Relaxed structures from a DFT study of a Si dangling bond (backed by two Si and one O) near the interface of HfO2/SiO2 on Si(001)

They can include metastable forms and reference structures, such as a clean host or a free molecule. Learned potentials proposed many of the starting structures, and made any amorphous part.

A reaction's end (H5Hf33O131Si122, net moment 1 μB), relaxed in r2SCAN:
291
Lattice="10.8885 0 0 0 10.8885 0 1.0762 -0.3654 37.9438" pbc="T T T"
O 2.849 2.749 0.123
O 8.311 8.131 0.174
Si 9.459 9.282 0.238
Si 4.032 3.87 0.265
Si 1.59 1.749 0.4
Si 2.002 7.061 0.355
Si 4.098 9.402 0.391
Si 7.511 1.812 0.546
Si 7.197 6.986 0.472
Si 9.181 3.594 0.579
Si 0.238 8.162 1.517
Si 2.823 0.067 1.589
Si 5.672 2.796 1.627
Si 8.484 0.035 1.691
Si 3.028 5.479 1.699
Si 5.629 8.211 1.716
Si 0.098 2.782 1.833
Si 8.306 5.4 1.771
Si 4.267 1.396 2.95
Si 1.557 4.178 3.047
Si 9.779 6.812 2.972
Si 1.523 9.548 2.973
Si 7.029 9.591 3.02
Si 6.922 4.12 3.132
Si 4.338 6.822 3.106
Si 9.779 1.313 3.172
Si 8.398 8.184 4.342
Si 5.623 0.046 4.357
Si 8.341 2.724 4.416
Si 2.923 2.756 4.351
Si 0.208 5.51 4.415
Si 2.906 8.209 4.36
Si 0.251 -0.035 4.469
Si 5.641 5.483 4.509
Si 9.724 4.111 5.747
Si 4.277 9.565 5.736
Si 1.599 1.392 5.762
Si 6.971 1.383 5.759
Si 4.245 4.098 5.778
Si 1.56 6.868 5.756
Si 7.051 6.855 5.777
Si 9.725 9.517 5.772
Si 2.942 0.038 7.135
Si 8.351 0.017 7.09
Si 0.203 2.748 7.103
Si 5.627 2.746 7.121
Si 2.9 5.492 7.104
Si 8.383 5.469 7.136
Si 5.652 8.212 7.106
Si 11.085 8.181 7.141
Si 9.705 1.383 8.45
Si 4.297 1.397 8.507
Si 1.549 4.139 8.459
Si 6.99 4.106 8.476
Si 4.281 6.835 8.459
Si 9.734 6.824 8.511
Si 1.559 9.555 8.478
Si 7.013 9.565 8.479
Si 11.046 0.009 9.808
Si 8.339 2.728 9.829
Si 2.934 2.813 9.809
Si 5.632 5.476 9.828
Si 2.935 8.196 9.83
Si 8.362 8.203 9.849
Si 5.679 0.035 9.851
Si 11.088 5.461 9.858
Si 1.541 1.418 11.057
Si 4.291 4.146 11.235
Si 9.684 4.099 11.175
Si 1.571 6.841 11.193
Si 6.976 6.837 11.195
Si 4.324 9.543 11.192
Si 9.698 9.559 11.244
Si 7.009 1.378 11.259
Si 2.949 0.123 12.376
Si 11.049 2.683 12.444
Si 8.339 5.489 12.535
Si 5.65 2.767 12.599
Si 2.947 5.545 12.581
Si 5.713 8.234 12.6
Si 11.107 8.199 12.559
Si 8.311 -0.025 12.664
Si 1.504 4.083 13.73
Si 1.65 9.656 13.725
Si 9.746 1.34 13.912
Si 4.26 1.369 13.886
Si 9.72 6.846 13.899
Si 6.989 4.151 13.952
Si 6.993 9.516 14.159
Si 3.888 6.721 14.457
Si 2.607 2.542 15.061
Si 8.642 2.973 15.145
Si 10.862 5.189 15.075
Si 0.523 0.213 15.151
Si 3.308 8.923 15.199
Si 5.115 10.509 15.221
Si 5.869 5.761 15.295
Si 8.249 7.872 15.447
O 1.54 1.414 15.589
O 9.739 4.095 15.628
O 2.775 6.062 15.552
O 7.057 6.8 15.706
H 0.578 5.801 16.253
O 3.099 3.26 16.428
H 2.671 6.541 16.382
O 8.06 2.231 16.479
H 5.397 0.072 16.613
O 11.166 10.276 16.555
O 5.289 5.297 16.742
O 2.507 8.755 16.674
O 8.91 8.085 16.946
Si 1.264 9.403 17.524
Si 7.859 2.665 18.024
Si 2.592 3.389 17.956
O 1.065 3.989 18.046
O 6.434 3.425 18.115
O 9.998 5.908 18.054
Si 5.337 4.604 18.179
Si 9.788 7.507 18.196
O 11.239 8.233 18.177
O 9.231 3.439 18.467
O 2.672 1.926 18.617
O 3.806 4.255 18.631
Si 10.495 4.471 18.646
O 1.917 10.289 18.707
O 7.584 1.366 18.917
O 5.952 5.576 19.322
Si 2.045 0.781 19.548
O 9.027 7.786 19.632
O 11.43 1.299 19.909
O 6.684 10.031 19.997
O 10.735 4.675 20.222
Si 7.558 0.501 20.265
O 9.139 0.205 20.544
Si 6.402 5.169 20.827
O 2.911 0.576 20.891
Si 10.401 1.022 21.098
O 7.845 4.507 21.094
Si 9.212 7.994 21.234
Hf 6.011 8.772 21.331
O 5.293 4.138 21.451
O 6.4 6.641 21.533
O 7.052 1.219 21.616
O 10.383 8.945 21.62
O 3.264 5.745 21.678
Hf 9.733 4.454 21.841
O 10.039 2.404 21.943
O 4.154 8.216 21.885
O 9.331 6.568 22.064
O 7.873 8.559 22.072
O 2.85 3.136 22.182
Si 3.897 4.351 22.205
O 1.559 7.681 22.171
O 11.096 0.28 22.362
Si 3.024 7.172 22.384
O 5.409 10.262 22.579
Hf 3.14 1.026 22.802
Hf 0.71 9.225 23.147
O 11.307 4.816 23.156
Hf 7.603 6.628 23.343
O 2.605 9.941 23.303
Hf 6.582 0.851 23.518
O 4.903 1.948 23.579
O 1.602 1.813 23.769
O 6.484 5.001 23.828
O 3.854 4.587 23.864
Hf 10.446 1.534 23.985
O 8.414 1.968 24.009
O 8.874 4.861 23.96
O 5.896 7.612 24.043
O 3.364 7.197 24.058
Hf 4.455 9.189 24.135
Hf 1.856 3.827 24.188
O 11.477 7.818 24.68
O 10.644 10.588 24.745
Hf 10.445 6.024 24.75
O 8.751 7.448 24.794
O 6.23 10.151 24.889
Hf 7.513 3.598 25.017
Hf 5.053 5.919 24.989
O 3.722 0.336 25.065
O 11.001 3.08 25.271
O 6.584 1.671 25.54
O 1.394 5.475 25.484
Hf 4.548 2.198 25.719
O 2.725 3.01 25.916
O 5.6 4.009 25.94
Hf 2.173 7.313 26.022
O 3.729 8.772 26.038
O 6.711 6.273 26.327
O 3.776 6.02 26.516
O 8.609 9.765 26.524
O 9.797 5.988 26.62
Hf 6.829 -0.244 26.752
Hf 8.308 7.585 26.788
Hf 10.528 10.412 26.799
O 1.459 0.772 26.854
O 8.005 3.755 26.909
O 1.293 9.118 26.875
Hf 3.027 10.475 26.908
O 9.926 1.446 27.029
Hf 0.947 2.713 27.167
O 4.696 0.896 27.355
O 6.497 8.82 27.556
Hf 6.518 4.915 27.894
O 9.985 7.946 28.019
O 1.961 6.904 28.079
O 7.269 1.132 28.189
O 10.394 3.909 28.209
O 2.243 3.792 28.328
Hf 8.882 2.489 28.377
O 4.909 3.675 28.462
Hf 3.393 5.467 28.5
O 8.03 6.173 28.552
Hf 9.961 5.85 28.755
O 5.235 6.391 28.853
O 2.779 9.722 28.871
O 10.624 10.332 28.88
Hf 0.845 8.51 28.98
Hf 5.6 1.878 29.202
O 0.927 1.865 29.348
O 7.304 3.467 29.402
Hf 5.768 8.333 29.386
O 5.414 10.492 29.664
O 3.73 1.51 29.897
O 11.075 6.935 30.114
Hf 2.357 2.969 30.205
O 9.281 1.88 30.274
O 2.911 5.112 30.386
O 7.384 8.21 30.363
Hf 3.61 10.368 30.523
Hf 10.901 0.489 30.588
O 9.538 4.668 30.737
O 4.407 8.475 30.889
O 0.925 9.362 30.887
O 5.851 2.504 31.235
Hf 7.928 3.245 31.392
O 1.945 0.861 31.604
O 1.053 3.69 31.655
Si 7.711 8.404 31.933
Si 10.575 4.507 31.957
O 3.499 3.378 32.074
O 7.069 4.929 32.066
Hf 11.164 7.868 32.136
O 9.171 7.841 32.196
O 9.88 0.092 32.278
O 2.394 7.213 32.255
O 7.461 9.951 32.309
Si 4.831 2.598 32.509
Hf 2.513 5.185 32.459
O 7.806 1.707 32.624
O 11.234 5.816 32.623
O 6.499 7.589 32.748
O 3.207 9.838 32.699
Si 8.405 0.247 32.919
O 4.26 1.114 32.881
O 4.721 5.944 32.94
Si 2.744 0.475 32.992
Hf 4.055 7.954 32.953
O 9.751 3.596 33.058
Si 6.371 5.937 33.083
O 5.44 3.316 33.84
O 11.193 8.727 33.922
O 1.919 0.78 34.311
O 2.432 5.202 34.421
O 8.254 0.068 34.542
O 7.181 5.835 34.496
Si 9.972 3.443 34.719
O 3.41 7.622 34.811
O 11.499 2.887 35.056
O 8.776 2.517 35.248
O 9.251 7.471 35.228
O 3.478 2.544 35.318
O 9.631 4.918 35.273
Si 1.947 1.963 35.431
Si 5.105 2.802 35.367
Si 2.434 6.46 35.435
Si 10.747 8.145 35.351
Si 7.801 1.246 35.55
O 6.188 1.573 35.518
Si 8.479 6.065 35.46
O 11.816 6.989 35.724
O 5.431 3.816 36.603
O 10.797 9.235 36.586
O 1.851 1.279 36.898
O 2.861 5.893 36.899
O 8.15 0.787 37.05
O 7.854 6.004 36.959
H 5.822 9.609 37.124
H 10.746 3.651 37.196
O 4.091 7.902 37.861

A reaction's end (H5Hf33O131Si122, net moment 1 μB), relaxed in r2SCAN:
291
Lattice="10.8885 0 0 0 10.8885 0 1.0762 -0.3654 37.9438" pbc="T T T"
O 2.865 2.738 0.122
O 8.328 8.121 0.175
Si 9.471 9.276 0.241
Si 4.044 3.863 0.267
Si 1.603 1.741 0.401
Si 2.015 7.056 0.357
Si 4.114 9.394 0.393
Si 7.522 1.806 0.549
Si 7.211 6.979 0.476
Si 9.194 3.587 0.582
Si 0.254 8.158 1.519
Si 2.839 0.059 1.591
Si 5.687 2.791 1.632
Si 8.498 0.029 1.693
Si 3.042 5.472 1.7
Si 5.644 8.204 1.72
Si 0.113 2.775 1.834
Si 8.321 5.393 1.774
Si 4.284 1.386 2.953
Si 1.574 4.167 3.048
Si 9.797 6.805 2.972
Si 1.541 9.54 2.977
Si 7.046 9.582 3.023
Si 6.939 4.114 3.139
Si 4.355 6.813 3.107
Si 9.796 1.304 3.174
Si 8.417 8.176 4.345
Si 5.642 0.036 4.359
Si 2.941 2.747 4.354
Si 8.361 2.716 4.42
Si 0.227 5.501 4.414
Si 2.924 8.199 4.364
Si 0.27 -0.042 4.473
Si 5.657 5.478 4.514
Si 4.299 9.553 5.74
Si 1.62 1.382 5.768
Si 6.993 1.371 5.76
Si 4.264 4.088 5.781
Si 9.748 4.103 5.75
Si 7.071 6.849 5.782
Si 1.579 6.853 5.758
Si 9.745 9.508 5.774
Si 2.967 0.027 7.138
Si 8.373 0.009 7.094
Si 0.228 2.742 7.109
Si 5.647 2.733 7.119
Si 2.921 5.481 7.111
Si 8.403 5.457 7.138
Si 0.216 8.166 7.14
Si 5.679 8.207 7.117
Si 4.326 1.385 8.512
Si 9.73 1.377 8.452
Si 1.577 4.124 8.475
Si 7.014 4.085 8.474
Si 4.311 6.818 8.461
Si 9.747 6.818 8.513
Si 1.585 9.534 8.47
Si 7.036 9.569 8.493
Si 11.076 -0.006 9.792
Si 8.355 2.711 9.84
Si 2.972 2.793 9.826
Si 5.658 5.447 9.827
Si 2.973 8.191 9.827
Si 5.704 0.044 9.876
Si 11.1 5.451 9.857
Si 8.375 8.192 9.857
Si 1.578 1.38 11.055
Si 9.696 4.089 11.179
Si 1.597 6.826 11.169
Si 6.983 6.825 11.185
Si 4.361 9.542 11.197
Si 9.72 9.568 11.226
Si 7.034 1.385 11.307
Si 4.343 4.113 11.26
Si 2.985 0.103 12.406
Si 11.063 2.639 12.412
Si 8.329 5.476 12.536
Si 11.143 8.218 12.51
Si 2.953 5.508 12.557
Si 5.672 8.157 12.624
Si 8.343 -0.042 12.688
Si 5.705 2.779 12.703
Si 1.563 4.004 13.669
Si 1.67 9.626 13.741
Si 9.752 6.824 13.835
Si 4.315 1.31 13.947
Si 9.781 1.337 13.927
Si 4.186 6.909 14.018
Si 7.041 4.22 14.086
Si 7.049 9.421 14.123
Si 10.985 5.209 14.978
Si 2.635 2.5 15.073
Si 0.548 0.184 15.168
Si 8.771 3.018 15.19
Si 3.266 8.774 15.218
Si 5.128 10.355 15.218
Si 5.742 5.831 15.36
H 8.725 6.27 15.356
O 1.567 1.386 15.614
Si 8.132 7.73 15.57
O 9.94 4.102 15.655
O 6.663 7.079 15.901
O 0.948 6.131 16.036
O 3.023 3.339 16.415
O 8.222 2.229 16.514
H 5.411 -0.11 16.621
O 11.192 10.243 16.568
O 5.031 5.327 16.736
H 1.462 5.691 16.72
O 2.508 8.683 16.702
O 8.868 8.074 16.998
Si 1.27 9.349 17.539
O 6.509 3.558 17.912
Si 7.886 2.712 18.02
Si 2.591 3.349 17.974
O 1.094 4.028 18.094
Si 5.308 4.614 18.148
O 9.992 5.895 18.06
Si 9.775 7.492 18.224
O 11.211 8.233 18.231
O 2.638 1.855 18.544
O 9.258 3.438 18.536
O 3.838 4.134 18.679
Si 10.506 4.489 18.691
O 1.925 10.233 18.729
O 7.462 1.483 18.955
O 5.922 5.569 19.304
Si 2.042 0.741 19.537
O 8.996 7.755 19.654
O 11.439 1.29 19.904
O 6.662 10.072 19.99
Si 7.527 0.547 20.259
O 10.751 4.723 20.259
O 9.12 0.256 20.466
Si 6.382 5.189 20.815
O 2.921 0.588 20.878
Si 10.381 1.038 21.074
O 7.83 4.533 21.074
Si 9.189 7.998 21.246
Hf 5.994 8.8 21.318
O 5.284 4.157 21.453
O 6.383 6.663 21.515
O 7.059 1.227 21.641
O 10.357 8.96 21.611
O 3.251 5.76 21.67
Hf 9.708 4.465 21.85
O 10.02 2.419 21.92
O 4.143 8.233 21.889
O 9.315 6.583 22.092
O 7.848 8.576 22.074
O 2.843 3.147 22.174
Si 3.884 4.367 22.201
O 1.544 7.699 22.159
O 11.048 0.287 22.349
Si 3.008 7.187 22.377
O 5.39 10.28 22.579
Hf 3.139 1.04 22.792
Hf 0.691 9.238 23.138
O 11.287 4.82 23.159
Hf 7.576 6.644 23.345
O 2.583 9.959 23.293
Hf 6.572 0.856 23.533
O 4.894 1.961 23.585
O 1.586 1.818 23.746
O 6.465 5.012 23.825
O 3.834 4.602 23.859
Hf 10.43 1.542 23.973
O 8.402 1.982 24.012
O 8.854 4.867 23.96
O 5.874 7.62 24.048
O 3.342 7.209 24.052
Hf 4.434 9.199 24.13
Hf 1.84 3.833 24.183
Hf 10.425 6.036 24.743
O 11.459 7.83 24.67
O 10.632 10.601 24.742
O 8.727 7.457 24.797
O 6.215 10.153 24.892
Hf 7.496 3.608 25.019
Hf 5.034 5.926 24.99
O 3.71 0.34 25.062
O 10.993 3.078 25.267
O 6.573 1.676 25.547
O 1.375 5.483 25.478
Hf 4.535 2.202 25.723
O 2.711 3.014 25.908
O 5.582 4.014 25.936
Hf 2.153 7.32 26.017
O 3.711 8.776 26.033
O 6.695 6.275 26.328
O 3.756 6.026 26.514
O 8.596 9.772 26.526
O 9.783 5.996 26.617
Hf 6.813 -0.241 26.757
Hf 8.292 7.59 26.791
Hf 10.515 10.42 26.796
O 1.449 0.777 26.853
O 7.99 3.76 26.909
O 1.276 9.122 26.873
Hf 3.014 10.477 26.907
O 9.917 1.453 27.034
Hf 0.934 2.717 27.165
O 4.684 0.895 27.355
O 6.487 8.82 27.557
Hf 6.504 4.919 27.896
O 9.969 7.949 28.023
O 1.943 6.908 28.076
O 7.259 1.135 28.192
O 10.383 3.915 28.206
O 2.233 3.795 28.324
Hf 8.87 2.496 28.379
O 4.898 3.674 28.459
Hf 3.376 5.473 28.498
O 8.017 6.176 28.553
Hf 9.949 5.856 28.755
O 5.22 6.392 28.851
O 2.767 9.724 28.869
O 10.614 10.336 28.878
Hf 0.831 8.514 28.979
Hf 5.591 1.882 29.205
O 0.919 1.869 29.348
O 7.293 3.472 29.404
Hf 5.759 8.334 29.389
O 5.403 10.49 29.662
O 3.721 1.51 29.897
O 11.065 6.938 30.114
Hf 2.35 2.973 30.203
O 9.272 1.883 30.274
O 2.901 5.115 30.384
O 7.375 8.21 30.366
Hf 3.599 10.367 30.522
Hf 10.893 0.493 30.587
O 9.531 4.67 30.738
O 4.397 8.475 30.888
O 0.918 9.365 30.886
O 5.845 2.504 31.236
Hf 7.922 3.247 31.394
O 1.937 0.862 31.605
O 1.048 3.691 31.654
Si 7.705 8.407 31.935
Si 10.57 4.508 31.957
O 3.495 3.382 32.072
O 7.064 4.931 32.069
Hf 11.159 7.87 32.136
O 9.166 7.845 32.197
O 9.874 0.095 32.276
O 2.389 7.214 32.256
O 7.455 9.954 32.31
Si 4.825 2.599 32.511
Hf 2.508 5.187 32.46
O 7.801 1.709 32.626
O 11.229 5.817 32.622
O 3.201 9.839 32.697
O 6.494 7.592 32.752
Si 8.401 0.249 32.92
O 4.253 1.116 32.881
O 4.717 5.946 32.942
Si 2.738 0.477 32.992
Hf 4.049 7.955 32.955
O 9.749 3.596 33.059
Si 6.368 5.94 33.088
O 5.438 3.315 33.841
O 11.191 8.725 33.923
O 1.917 0.78 34.312
O 2.429 5.203 34.421
O 8.254 0.068 34.543
O 7.18 5.837 34.5
Si 9.973 3.442 34.721
O 3.406 7.623 34.812
O 11.499 2.886 35.058
O 8.777 2.515 35.249
O 9.251 7.471 35.23
O 3.479 2.544 35.318
O 9.632 4.918 35.273
Si 1.948 1.962 35.434
Si 5.107 2.8 35.369
Si 2.433 6.459 35.437
Si 10.747 8.144 35.353
O 6.189 1.571 35.518
Si 8.479 6.064 35.463
Si 7.803 1.245 35.553
O 11.814 6.986 35.725
O 5.437 3.814 36.605
O 10.802 9.234 36.588
O 1.858 1.276 36.9
O 2.864 5.892 36.899
O 7.859 6 36.963
O 8.154 0.785 37.052
H 5.839 9.6 37.126
H 10.756 3.646 37.198
O 4.109 7.892 37.86

A reaction's end (H5Hf33O131Si122, net moment 1 μB), relaxed in r2SCAN:
291
Lattice="10.8885 0 0 0 10.8885 0 1.0762 -0.3654 37.9438" pbc="T T T"
O 2.856 2.733 0.136
O 8.318 8.116 0.186
Si 9.465 9.269 0.244
Si 4.038 3.855 0.271
Si 1.594 1.735 0.405
Si 2.007 7.049 0.359
Si 4.105 9.39 0.403
Si 7.202 6.972 0.479
Si 7.515 1.799 0.551
Si 9.186 3.581 0.589
Si 0.245 8.149 1.526
Si 2.829 0.054 1.601
Si 5.678 2.782 1.638
Si 8.489 0.022 1.698
Si 3.033 5.465 1.705
Si 5.635 8.198 1.728
Si 0.104 2.768 1.842
Si 8.31 5.387 1.782
Si 4.274 1.381 2.963
Si 9.786 6.798 2.983
Si 1.531 9.533 2.985
Si 7.037 9.577 3.031
Si 6.929 4.105 3.146
Si 1.564 4.162 3.058
Si 4.344 6.807 3.115
Si 9.785 1.298 3.181
Si 5.632 0.03 4.371
Si 2.931 2.742 4.364
Si 8.35 2.708 4.429
Si 0.216 5.494 4.428
Si 2.913 8.192 4.374
Si 8.406 8.17 4.356
Si 5.647 5.47 4.522
Si 0.259 10.84 4.481
Si 1.608 1.377 5.777
Si 6.982 1.366 5.774
Si 4.252 4.085 5.792
Si 9.733 4.095 5.764
Si 1.568 6.85 5.773
Si 7.059 6.84 5.793
Si 4.286 9.546 5.752
Si 9.735 9.502 5.785
Si 2.952 0.022 7.15
Si 8.362 0 7.107
Si 0.214 2.732 7.123
Si 5.638 2.735 7.131
Si 2.908 5.475 7.126
Si 5.662 8.194 7.128
Si 8.393 5.453 7.154
Si 0.205 8.164 7.156
Si 4.313 1.385 8.516
Si 9.716 1.366 8.471
Si 1.558 4.12 8.486
Si 6.999 4.088 8.494
Si 4.293 6.813 8.484
Si 9.743 6.81 8.53
Si 1.569 9.536 8.493
Si 7.027 9.55 8.499
Si 11.056 -0.014 9.829
Si 2.95 2.788 9.831
Si 2.949 8.184 9.85
Si 5.693 0.032 9.861
Si 8.351 2.716 9.851
Si 11.095 5.448 9.885
Si 5.644 5.45 9.859
Si 8.365 8.175 9.873
Si 1.559 1.391 11.079
Si 9.684 4.092 11.205
Si 1.582 6.828 11.217
Si 6.987 6.816 11.226
Si 4.353 9.541 11.189
Si 7.025 1.368 11.282
Si 4.306 4.111 11.27
Si 9.704 9.535 11.262
Si 2.966 0.087 12.397
Si 11.066 2.673 12.45
Si 2.959 5.525 12.609
Si 8.335 5.462 12.591
Si 5.679 8.19 12.626
Si 11.109 8.179 12.584
Si 8.328 -0.037 12.684
Si 5.669 2.737 12.652
Si 1.533 4.065 13.745
Si 1.667 9.618 13.749
Si 4.278 1.313 13.924
Si 9.784 1.318 13.918
Si 9.736 6.823 13.946
Si 6.994 4.121 14.042
Si 4.25 6.931 14.043
Si 7.003 9.491 14.149
Si 2.635 2.521 15.067
Si 10.91 5.181 15.1
Si 0.559 0.197 15.169
Si 8.698 2.933 15.18
Si 3.276 8.782 15.222
Si 5.095 10.404 15.236
Si 5.841 5.788 15.317
Si 8.242 7.861 15.459
O 1.564 1.409 15.614
O 9.802 4.068 15.646
O 7.047 6.792 15.783
O 3.096 3.322 16.406
O 8.187 2.151 16.524
H 5.37 -0.058 16.643
O 11.206 10.263 16.57
O 5.091 5.474 16.739
O 2.499 8.669 16.695
O 8.907 8.121 16.949
Si 1.295 9.384 17.545
O 6.501 3.596 17.802
Si 2.602 3.38 17.947
O 10.091 5.944 17.931
Si 7.88 2.756 17.996
O 1.089 4.001 18.052
Si 5.31 4.635 18.094
Si 9.803 7.524 18.179
O 11.23 8.277 18.234
O 9.243 3.525 18.45
H 5.663 8.579 18.537
O 2.69 1.902 18.562
O 3.841 4.202 18.634
Si 10.526 4.53 18.625
O 1.975 10.28 18.703
O 7.44 1.627 19.028
H 5.51 7.101 19.146
O 5.944 5.555 19.291
O 5.312 8.07 19.277
Si 2.083 0.778 19.539
O 9.002 7.732 19.601
O 0.59 1.318 19.901
O 6.679 10.205 20.002
O 10.722 4.778 20.197
Si 7.549 0.646 20.297
O 9.143 0.33 20.427
Si 6.386 5.163 20.836
O 2.95 0.592 20.879
Si 10.41 1.074 21.064
O 7.835 4.513 21.055
Si 9.169 8.003 21.203
Hf 5.947 8.823 21.212
O 5.271 4.129 21.424
O 6.348 6.638 21.514
O 10.338 8.961 21.582
O 7.114 1.301 21.694
O 3.282 5.778 21.663
Hf 9.729 4.495 21.826
O 10.056 2.454 21.914
O 4.162 8.255 22.016
O 7.804 8.57 21.984
O 9.294 6.593 22.057
O 1.555 7.708 22.144
O 2.835 3.153 22.164
Si 3.882 4.366 22.196
O 11.037 0.292 22.336
Si 3.009 7.184 22.405
O 5.325 10.353 22.55
Hf 3.167 1.026 22.804
O 11.3 4.841 23.139
Hf 0.677 9.239 23.121
Hf 7.56 6.658 23.329
O 2.554 9.971 23.307
Hf 6.552 0.863 23.54
O 4.894 2.002 23.6
O 1.595 1.815 23.742
O 6.47 5.014 23.813
O 3.835 4.602 23.85
O 8.859 4.874 23.933
Hf 10.435 1.544 23.968
O 8.416 1.99 24.03
O 3.323 7.182 24.075
O 5.877 7.607 24.079
Hf 4.449 9.191 24.096
Hf 1.841 3.828 24.173
Hf 10.423 6.035 24.738
O 11.454 7.827 24.654
O 10.626 10.598 24.73
O 8.723 7.457 24.783
O 6.234 10.136 24.866
Hf 7.508 3.611 25.008
Hf 5.035 5.918 24.994
O 3.729 0.35 25.05
O 10.995 3.086 25.256
O 6.573 1.667 25.549
O 1.369 5.481 25.476
Hf 4.537 2.21 25.733
O 2.71 3.021 25.904
O 5.59 4.014 25.929
Hf 2.153 7.319 26.005
O 3.706 8.779 26.01
O 6.701 6.264 26.332
O 3.756 6.022 26.517
O 8.598 9.766 26.523
O 9.772 5.991 26.608
Hf 6.812 -0.247 26.739
O 1.451 0.776 26.838
Hf 8.29 7.585 26.782
Hf 10.517 10.419 26.784
O 7.992 3.751 26.905
O 1.272 9.117 26.864
Hf 3.018 10.472 26.888
O 9.922 1.453 27.025
Hf 0.935 2.716 27.155
O 4.686 0.881 27.354
O 6.481 8.817 27.55
Hf 6.505 4.909 27.895
O 9.968 7.939 28.018
O 1.943 6.905 28.074
O 7.263 1.121 28.186
O 10.382 3.909 28.202
O 2.233 3.791 28.323
Hf 8.87 2.487 28.371
O 4.901 3.654 28.445
Hf 3.372 5.472 28.494
O 8.017 6.166 28.556
Hf 9.948 5.851 28.749
O 5.22 6.383 28.852
O 2.77 9.719 28.853
O 10.614 10.331 28.87
Hf 0.83 8.509 28.97
Hf 5.592 1.864 29.201
O 0.921 1.863 29.345
O 7.293 3.46 29.401
Hf 5.757 8.328 29.382
O 5.4 10.484 29.666
O 3.72 1.503 29.898
O 11.062 6.936 30.111
Hf 2.351 2.966 30.2
O 9.273 1.875 30.269
O 2.903 5.108 30.384
O 7.373 8.209 30.362
Hf 3.59 10.358 30.514
Hf 10.893 0.487 30.579
O 9.531 4.661 30.74
O 4.393 8.466 30.883
O 0.926 9.36 30.878
O 5.845 2.495 31.237
Hf 7.922 3.239 31.389
O 1.937 0.856 31.605
O 1.049 3.686 31.653
Si 7.705 8.403 31.931
Si 10.571 4.502 31.957
O 3.496 3.376 32.072
O 7.066 4.922 32.072
Hf 11.159 7.865 32.128
O 9.166 7.842 32.193
O 9.877 0.086 32.272
O 2.388 7.208 32.255
O 7.455 9.949 32.312
Si 4.826 2.593 32.51
Hf 2.508 5.18 32.457
O 7.806 1.704 32.627
O 11.229 5.813 32.62
O 6.496 7.585 32.748
O 3.201 9.834 32.696
Si 8.404 0.242 32.917
O 4.253 1.112 32.889
O 4.718 5.94 32.941
Hf 4.049 7.95 32.949
Si 2.739 0.471 32.991
O 9.754 3.59 33.064
Si 6.368 5.934 33.086
O 5.436 3.31 33.843
O 11.19 8.716 33.922
O 1.917 0.774 34.313
O 2.429 5.197 34.421
O 8.258 0.063 34.543
O 7.179 5.833 34.501
Si 9.975 3.437 34.722
O 3.409 7.617 34.811
O 11.499 2.881 35.067
O 9.25 7.464 35.236
O 3.479 2.536 35.328
O 8.78 2.51 35.255
O 9.63 4.912 35.279
Si 1.948 1.954 35.436
Si 5.106 2.793 35.369
Si 2.435 6.454 35.434
Si 10.747 8.136 35.352
O 6.191 1.565 35.521
Si 8.477 6.058 35.464
Si 7.805 1.24 35.552
O 11.816 6.982 35.729
O 5.434 3.803 36.611
O 10.798 9.223 36.592
O 1.855 1.268 36.904
O 2.864 5.888 36.9
O 7.856 5.994 36.966
O 8.152 0.779 37.054
H 5.832 9.598 37.138
H 10.752 3.642 37.207
O 4.099 7.889 37.872
